Relaxed crystal structures

Pb2ScSbO6 (R3), relaxed in r2SCAN:
{"group": "R3", "cell": {"a": 5.743, "c": 14.136}, "sites": [["Pb", "3a", 0, 0, 0.266], ["Pb", "3a", 0, 0, 0.7675], ["Sc", "3a", 0, 0, 0.0027], ["Sb", "3a", 0, 0, 0.499], ["O", "9b", 0.2114, 0.3519, 0.0779], ["O", "9b", 0.7988, 0.6673, 0.9065]]}

KTi2SbO6 (P-3), relaxed in r2SCAN:
{"group": "P-3", "cell": {"a": 5.218, "c": 12.889}, "sites": [["K", "2d", "1/3", "2/3", 0.4592], ["Sb", "2d", "1/3", "2/3", 0.1121], ["Ti", "2c", 0, 0, 0.2808], ["Ti", "2d", "1/3", "2/3", 0.7262], ["O", "6g", 0.3366, 0.0811, 0.3534], ["O", "6g", 0.3332, 0.3336, 0.1858]]}

Ag2NbSbO6 (R-3), relaxed in r2SCAN:
{"group": "R-3", "cell": {"a": 5.51, "c": 13.685}, "sites": [["Ag", "6c", 0, 0, 0.2492], ["Nb", "3a", 0, 0, 0], ["Sb", "3b", 0, 0, 0.5], ["O", "18f", 0.0006, 0.4364, 0.2499]]}

Ag2NbSbO6 (R3), relaxed in r2SCAN:
{"group": "R3", "cell": {"a": 5.385, "c": 16.361}, "sites": [["Ag", "3a", 0, 0, 0.362], ["Ag", "3a", 0, 0, 0.6379], ["Nb", "3a", 0, 0, 0.1583], ["Sb", "3a", 0, 0, 0.8448], ["O", "9b", 0.3221, 0.0548, 0.2381], ["O", "9b", 0.6789, 0.951, 0.7691]]}

CsTi2SbO6 (R3), relaxed in r2SCAN:
{"group": "R3", "cell": {"a": 5.218, "c": 22.874}, "sites": [["Cs", "3a", 0, 0, 0.668], ["Sb", "3a", 0, 0, 0.4507], ["Ti", "3a", 0, 0, 0.2095], ["Ti", "3a", 0, 0, 0.8762], ["O", "9b", 0.3332, 0.0679, 0.2499], ["O", "9b", 0.6676, 0.9961, 0.8221]]}

CsTi2SbO6 (P-3), relaxed in r2SCAN:
{"group": "P-3", "cell": {"a": 5.232, "c": 14.996}, "sites": [["Cs", "2d", "1/3", "2/3", 0.4154], ["Sb", "2d", "1/3", "2/3", 0.0986], ["Ti", "2c", 0, 0, 0.2407], ["Ti", "2d", "1/3", "2/3", 0.7596], ["O", "6g", 0.3335, 0.0859, 0.3062], ["O", "6g", 0.3332, 0.3348, 0.1621]]}

Pb2GaSbO6 (R3), relaxed in r2SCAN:
{"group": "R3", "cell": {"a": 5.236, "c": 21.278}, "sites": [["Pb", "3a", 0, 0, 0.3925], ["Pb", "3a", 0, 0, 0.6042], ["Ga", "3a", 0, 0, 0.1649], ["Sb", "3a", 0, 0, 0.8318], ["O", "9b", 0.3332, 0.0349, 0.2165], ["O", "9b", 0.6669, 0.9652, 0.7802]]}

Pb2ScSbO6 (R3), relaxed in revTPSS:
{"group": "R3", "cell": {"a": 5.465, "c": 19.515}, "sites": [["Pb", "3a", 0, 0, 0.395], ["Pb", "3a", 0, 0, 0.6223], ["Sc", "3a", 0, 0, 0.1744], ["Sb", "3a", 0, 0, 0.8424], ["O", "9b", 0.3451, 0.0392, 0.2325], ["O", "9b", 0.6813, 0.9745, 0.7843]]}

Pb2ScSbO6 (R3), relaxed in r2SCAN:
{"group": "R3", "cell": {"a": 5.407, "c": 20.345}, "sites": [["Pb", "3a", 0, 0, 0.3915], ["Pb", "3a", 0, 0, 0.6102], ["Sc", "3a", 0, 0, 0.1671], ["Sb", "3a", 0, 0, 0.8343], ["O", "9b", 0.3482, 0.0381, 0.2217], ["O", "9b", 0.6829, 0.9779, 0.7797]]}

CsTi2SbO6 (P63), relaxed in r2SCAN:
{"group": "P6_3", "cell": {"a": 5.218, "c": 15.259}, "sites": [["Cs", "2b", "1/3", "2/3", 0.426], ["Sb", "2b", "1/3", "2/3", 0.1004], ["Ti", "2a", 0, 0, 0.2382], ["Ti", "2b", "1/3", "2/3", 0.7386], ["O", "6c", 0.333, 0.0674, 0.2989], ["O", "6c", 0.3343, 0.3293, 0.1573]]}

CsTi2SbO6 (P21/m), relaxed in r2SCAN:
{"group": "P2_1/m", "cell": {"a": 5.2, "b": 9.167, "c": 8.474, "beta": 109.12}, "sites": [["Cs", "2e", 0.4216, 0.25, 0.3698], ["Sb", "2e", 0.1331, 0.25, 0.7727], ["Ti", "4f", 0.2081, 0.9155, -0.0298], ["O", "2e", 0.7587, 0.25, 0.1544], ["O", "4f", 0.13, 0.0285, 0.15], ["O", "2e", 0.8714, 0.25, 0.8945], ["O", "4f", 0.3679, 0.0884, 0.8882]]}

CsTi2SbO6 (P-1), relaxed in r2SCAN:
{"group": "P-1", "cell": {"a": 5.211, "b": 9.207, "c": 8.004, "alpha": 79.56, "beta": 110.29, "gamma": 90.37}, "sites": [["Cs", "2i", 0.4382, 0.2032, 0.401], ["Sb", "2i", 0.1248, 0.2906, 0.7547], ["Ti", "2i", 0.2047, 0.9219, 0.9652], ["Ti", "2i", 0.2077, 0.5905, 0.9692], ["O", "2i", 0.7679, 0.2231, 0.1682], ["O", "2i", 0.1389, 0.0036, 0.1636], ["O", "2i", 0.1315, 0.4506, 0.1637], ["O", "2i", 0.8693, 0.2662, 0.8876], ["O", "2i", 0.363, 0.1082, 0.8773], ["O", "2i", 0.3662, 0.4301, 0.8825]]}
